Relaxed point defects in Sr3Ag2In9 (Immm)

Each is one defect in a periodic cell, named by the atoms that it adds and removes. Nearby atoms may have rearranged, and its site needn't be the most stable one. Unless it was free, the lattice is the bulk crystal's, which may come from another functional.

One Ag vacancy (Ag7In36Sr12), relaxed in r2SCAN:
55
Lattice="9.6972 0 0 0 -10.7977 0 0 0 -14.137" pbc="T T T"
In 4.849 -7.741 -12.182
In 0 -7.729 -12.123
In 0 -3.067 -12.149
In 4.849 -3.058 -12.146
In 2.424 -9.341 -11.941
In 7.273 -9.341 -11.941
In 2.413 -1.444 -11.946
In 7.284 -1.444 -11.946
Sr 2.413 -5.414 -11.361
Sr 7.284 -5.414 -11.361
Sr 4.849 -0.008 -9.852
Sr 0 -10.743 -9.772
In 4.849 -6.868 -9.284
In 4.849 -3.968 -9.254
In 0 -4.001 -9.231
In 0 -6.93 -9.14
In 2.419 -2.359 -9.061
In 7.279 -2.359 -9.061
In 2.434 -8.467 -9.002
In 7.263 -8.467 -9.002
Ag 4.849 -8.773 -7.068
Sr 2.461 -5.391 -7.068
Sr 7.236 -5.391 -7.068
Ag 0 -1.984 -7.068
Ag 4.849 -1.978 -7.068
In 2.473 -0.048 -7.068
In 7.224 -0.048 -7.068
In 2.434 -8.467 -5.135
In 7.263 -8.467 -5.135
In 2.419 -2.359 -5.076
In 7.279 -2.359 -5.076
In 0 -6.93 -4.997
In 4.849 -6.868 -4.853
In 0 -4.001 -4.906
In 4.849 -3.968 -4.883
Sr 0 -10.743 -4.365
Sr 4.849 -0.008 -4.285
Sr 2.413 -5.414 -2.776
Sr 7.284 -5.414 -2.776
In 2.424 -9.341 -2.196
In 7.273 -9.341 -2.196
In 2.413 -1.444 -2.191
In 7.284 -1.444 -2.191
In 0 -7.729 -2.014
In 4.849 -7.741 -1.955
In 0 -3.067 -1.988
In 4.849 -3.058 -1.991
Sr 0 -10.791 0
Ag 2.416 -7.404 0
Ag 7.281 -7.404 0
In 0 -5.406 0
In 4.849 -5.377 0
Ag 2.423 -3.407 0
Ag 7.274 -3.407 0
Sr 4.849 -0.009 0

One Sr vacancy (Ag8In36Sr11), relaxed in r2SCAN:
55
Lattice="9.6972 0 0 0 -10.7977 0 0 0 -14.137" pbc="T T T"
In 0 -7.741 -12.183
In 0 -3.056 -12.183
In 2.387 -9.347 -12.056
In 7.31 -9.347 -12.056
In 4.849 -7.748 -12.15
In 4.849 -3.049 -12.15
In 2.387 -1.45 -12.056
In 7.31 -1.45 -12.056
Sr 2.416 -5.399 -11.325
Sr 7.281 -5.399 -11.325
Sr 0 0 -9.962
Sr 4.849 0 -9.924
In 0 -6.858 -9.233
In 4.849 -6.866 -9.24
In 0 -3.939 -9.233
In 4.849 -3.932 -9.24
In 2.42 -8.479 -9.073
In 7.277 -8.479 -9.073
In 2.42 -2.319 -9.073
In 7.277 -2.319 -9.073
Ag 0 -8.875 -7.068
Ag 4.849 -8.865 -7.068
Sr 2.428 -5.399 -7.068
Sr 7.27 -5.399 -7.068
Ag 0 -1.923 -7.068
Ag 4.849 -1.933 -7.068
In 2.419 0 -7.068
In 7.278 0 -7.068
In 2.42 -8.479 -5.064
In 7.277 -8.479 -5.064
In 2.42 -2.319 -5.064
In 7.277 -2.319 -5.064
In 0 -6.858 -4.904
In 4.849 -6.866 -4.897
In 0 -3.939 -4.904
In 4.849 -3.932 -4.897
Sr 0 0 -4.175
Sr 4.849 0 -4.213
Sr 2.416 -5.399 -2.812
Sr 7.281 -5.399 -2.812
In 2.387 -9.347 -2.081
In 7.31 -9.347 -2.081
In 2.387 -1.45 -2.081
In 7.31 -1.45 -2.081
In 0 -7.741 -1.954
In 4.849 -7.748 -1.987
In 0 -3.056 -1.954
In 4.849 -3.049 -1.987
Ag 2.464 -7.279 0
Ag 7.234 -7.279 0
In 0 -5.399 0
In 4.849 -5.399 0
Ag 2.464 -3.518 0
Ag 7.234 -3.518 0
Sr 4.849 0 0

One In vacancy (Ag8In35Sr12), relaxed in r2SCAN:
55
Lattice="9.6972 0 0 0 -10.7977 0 0 0 -14.137" pbc="T T T"
Sr 4.849 -10.762 -14.118
In 0 -5.564 -14.119
In 4.849 -5.456 -14.114
Ag 2.434 -3.428 -14.103
Ag 7.263 -3.428 -14.103
In 0 -3.098 -12.207
In 4.849 -3.078 -12.212
In 4.849 -7.835 -12.147
In 2.236 -9.199 -12.005
In 7.461 -9.199 -12.005
In 2.424 -1.397 -11.969
In 7.273 -1.397 -11.969
Sr 2.345 -5.519 -11.354
Sr 7.352 -5.519 -11.354
Sr 0 -10.793 -9.898
Sr 4.849 -10.772 -9.886
In 4.849 -6.866 -9.303
In 4.849 -3.938 -9.348
In 0 -3.955 -9.244
In 2.38 -8.417 -9.103
In 7.317 -8.417 -9.103
In 2.416 -2.332 -9.084
In 7.281 -2.332 -9.084
In 0 -6.841 -8.6
In 2.516 -10.782 -7.107
In 7.181 -10.782 -7.107
Ag 4.849 -8.769 -7.097
Sr 2.555 -5.313 -7.065
Sr 7.142 -5.313 -7.065
Ag 4.849 -2.04 -7.099
Ag 0 -1.863 -7.08
Ag 0 -9.242 -6.976
In 0 -6.801 -5.203
In 2.401 -8.449 -5.075
In 7.297 -8.449 -5.075
In 2.44 -2.313 -5.097
In 7.257 -2.313 -5.097
In 4.849 -6.86 -4.886
In 0 -3.878 -4.877
In 4.849 -3.928 -4.83
Sr 4.849 -10.781 -4.291
Sr 0 -0.053 -4.19
Sr 2.393 -5.403 -2.817
Sr 7.304 -5.403 -2.817
In 2.433 -9.344 -2.167
In 7.264 -9.344 -2.167
In 2.427 -1.468 -2.167
In 7.27 -1.468 -2.167
In 0 -7.741 -2.11
In 4.849 -7.737 -2.004
In 0 -3.096 -1.859
In 4.849 -3.075 -1.922
Sr 0 -10.719 -0.003
Ag 2.444 -7.356 -0.025
Ag 7.253 -7.356 -0.025
